Relaxed point defects in SbAl3Te4LiNa (Imm2)

Each is one defect in a periodic cell, named by the atoms that it adds and removes. Nearby atoms may have rearranged, and its site needn't be the most stable one. Unless it was free, the lattice is the bulk crystal's, which may come from another functional.

Te in place of one Sb atom (Al30Li10Na10Sb9Te41, charge +1), relaxed in r2SCAN+rVV10:
100
Lattice="4.2852 12.8524 0 12.8556 -4.2841 0 -2.1426 6.4262 -16.9512" pbc="T T T"
Te 10.713 2.141 -16.916
Sb 2.149 6.43 -16.89
Sb 6.412 6.434 -16.916
Sb 10.71 6.43 -16.941
Sb 2.155 10.726 -16.92
Sb 6.431 10.71 -16.917
Sb 10.705 10.694 -16.917
Sb 2.148 14.989 -16.942
Sb 6.449 14.986 -16.915
Sb 10.709 14.988 -16.891
Al 6.419 4.299 -15.359
Al 2.158 8.593 -15.356
Al 6.43 8.575 -15.351
Al 6.434 12.845 -15.35
Al 10.702 12.828 -15.355
Al 6.441 17.12 -15.356
Al 10.716 4.362 -15.316
Al 10.715 8.56 -15.343
Al 2.148 12.86 -15.344
Al 2.142 17.057 -15.315
Te 4.289 4.285 -13.792
Te 8.577 4.262 -13.809
Te -0.001 8.546 -13.808
Te 4.287 8.572 -13.793
Te 8.573 8.562 -13.796
Te 12.86 8.569 -13.797
Te 4.291 12.861 -13.796
Te 8.576 12.851 -13.792
Te 12.861 12.871 -13.807
Te 4.281 17.158 -13.809
Li 8.574 2.141 -12.098
Li -0.001 6.425 -12.097
Li 4.288 6.43 -12.113
Li 8.575 6.42 -12.117
Li 12.855 6.421 -12.118
Li 4.287 10.715 -12.115
Li 8.572 10.707 -12.114
Li 12.859 10.714 -12.116
Li 4.283 15 -12.116
Li 8.571 14.992 -12.112
Te 6.426 2.141 -10.451
Te 2.147 6.427 -10.451
Te 6.432 6.426 -10.453
Te 10.715 6.428 -10.452
Te 2.143 10.709 -10.454
Te 6.429 10.712 -10.452
Te 10.716 10.714 -10.453
Te 14.999 10.711 -10.452
Te 6.427 14.996 -10.454
Te 10.715 2.143 -10.446
Al 10.709 -0.003 -8.896
Al 2.142 4.283 -8.898
Al 6.428 4.285 -8.899
Al 10.711 4.289 -8.897
Al 2.14 8.571 -8.899
Al 6.43 8.57 -8.9
Al 10.713 8.572 -8.9
Al 2.136 12.851 -8.902
Al 6.428 12.853 -8.901
Al 10.712 12.851 -8.896
Te 8.569 0.002 -7.354
Te -0.002 4.289 -7.357
Te 4.284 4.285 -7.357
Te 8.569 4.289 -7.357
Te 12.854 4.291 -7.356
Te 4.285 8.57 -7.36
Te 8.572 8.574 -7.358
Te 12.854 8.573 -7.357
Te 4.281 12.856 -7.363
Te 8.568 12.857 -7.357
Na 0.008 2.147 -5.245
Na 4.291 2.148 -5.229
Na 8.575 2.151 -5.23
Na 12.862 2.152 -5.234
Na 4.295 6.434 -5.235
Na 8.581 6.436 -5.232
Na 12.861 6.437 -5.233
Na 4.291 10.721 -5.245
Na 8.575 10.72 -5.229
Na 12.863 10.716 -5.23
Te 10.741 -2.152 -3.065
Te 2.125 2.133 -3.063
Te 6.427 2.143 -3.08
Te 10.722 2.137 -3.082
Te 2.149 6.426 -3.082
Te 6.434 6.431 -3.081
Te 10.727 6.424 -3.081
Te 15.025 6.431 -3.066
Te 6.409 10.717 -3.064
Te 10.719 10.709 -3.079
Al 2.225 -0.002 -1.564
Al 14.917 8.566 -1.567
Al 6.42 0.002 -1.54
Al 10.689 0.009 -1.527
Al 2.16 4.294 -1.524
Al 6.439 4.285 -1.533
Al 10.707 4.282 -1.533
Al 14.983 4.273 -1.523
Al 6.455 8.557 -1.524
Al 10.724 8.564 -1.541

One Na vacancy (Al30Li10Na9Sb10Te40, charge -1), relaxed in r2SCAN+rVV10:
99
Lattice="4.2852 12.8524 0 12.8556 -4.2841 0 -2.1426 6.4262 -16.9512" pbc="T T T"
Sb -2.134 6.423 -16.937
Sb 2.141 6.42 -16.93
Sb 6.412 6.416 -16.934
Sb 10.708 6.422 -16.93
Sb 2.143 10.708 -16.921
Sb 6.427 10.709 -16.92
Sb 10.716 10.713 -16.929
Sb 2.158 15.004 -16.935
Sb 6.431 14.999 -16.93
Sb 10.705 14.998 -16.939
Al 6.428 4.28 -15.368
Al 10.713 4.277 -15.37
Al 2.141 8.557 -15.368
Al 6.421 8.558 -15.372
Al 10.712 8.568 -15.371
Al 2.149 12.861 -15.375
Al 6.43 12.861 -15.369
Al 10.71 12.86 -15.372
Al 2.141 17.14 -15.369
Al 6.428 17.135 -15.368
Te 4.288 4.283 -13.803
Te 8.571 4.284 -13.807
Te -0.004 8.575 -13.802
Te 4.283 8.569 -13.802
Te 8.567 8.567 -13.812
Te 12.859 8.573 -13.813
Te 8.573 12.848 -13.804
Te 4.286 12.851 -13.803
Te 12.853 12.856 -13.809
Te 4.283 17.137 -13.803
Li 8.562 2.142 -12.12
Li -0.002 6.428 -12.124
Li 4.294 6.426 -12.119
Li 8.566 6.426 -12.122
Li 12.844 6.435 -12.12
Li 4.287 10.71 -12.119
Li 8.571 10.705 -12.116
Li 12.853 10.713 -12.125
Li 4.295 14.992 -12.118
Li 8.576 14.992 -12.119
Te 2.138 10.71 -10.453
Te 15.001 10.713 -10.452
Te 6.426 2.139 -10.435
Te 10.71 2.149 -10.447
Te 2.145 6.421 -10.448
Te 6.432 6.43 -10.437
Te 10.703 6.44 -10.441
Te 6.425 10.708 -10.448
Te 10.718 10.714 -10.448
Te 6.438 14.983 -10.439
Al 10.694 0.001 -8.892
Al 2.147 4.272 -8.893
Al 6.424 4.285 -8.891
Al 10.702 4.298 -8.895
Al 2.152 8.568 -8.894
Al 6.487 8.576 -8.864
Al 10.653 8.583 -8.861
Al 6.484 12.839 -8.86
Al 10.652 12.845 -8.862
Al 2.14 12.854 -8.887
Te 8.558 0.005 -7.352
Te -0.006 4.286 -7.355
Te 12.855 4.29 -7.357
Te 4.291 8.563 -7.36
Te 12.847 8.575 -7.358
Te 4.288 12.844 -7.358
Te 4.283 4.247 -7.335
Te 8.567 4.324 -7.338
Te 8.568 8.734 -7.288
Te 8.569 12.682 -7.288
Na 4.284 2.016 -5.235
Na -0.003 2.132 -5.219
Na 8.564 2.155 -5.222
Na 12.863 2.153 -5.22
Na 4.303 6.425 -5.222
Na 12.869 6.442 -5.215
Na 8.577 6.545 -5.236
Na 4.412 10.7 -5.203
Na 12.738 10.709 -5.198
Te 10.676 -2.145 -3.097
Te 2.14 2.13 -3.076
Te 6.424 2.134 -3.075
Te 10.713 2.143 -3.079
Te 2.151 6.422 -3.078
Te 6.439 6.43 -3.075
Te 10.721 6.431 -3.078
Te 15.044 6.424 -3.096
Te 6.598 10.709 -3.144
Te 10.545 10.709 -3.144
Al 2.149 -0.06 -1.565
Al 6.417 -0.057 -1.568
Al 6.439 8.623 -1.568
Al 10.707 8.623 -1.568
Al 10.701 -0.009 -1.536
Al 2.143 4.27 -1.534
Al 6.428 4.281 -1.539
Al 10.71 4.294 -1.535
Al 15.008 4.289 -1.535
Al 14.999 8.566 -1.538
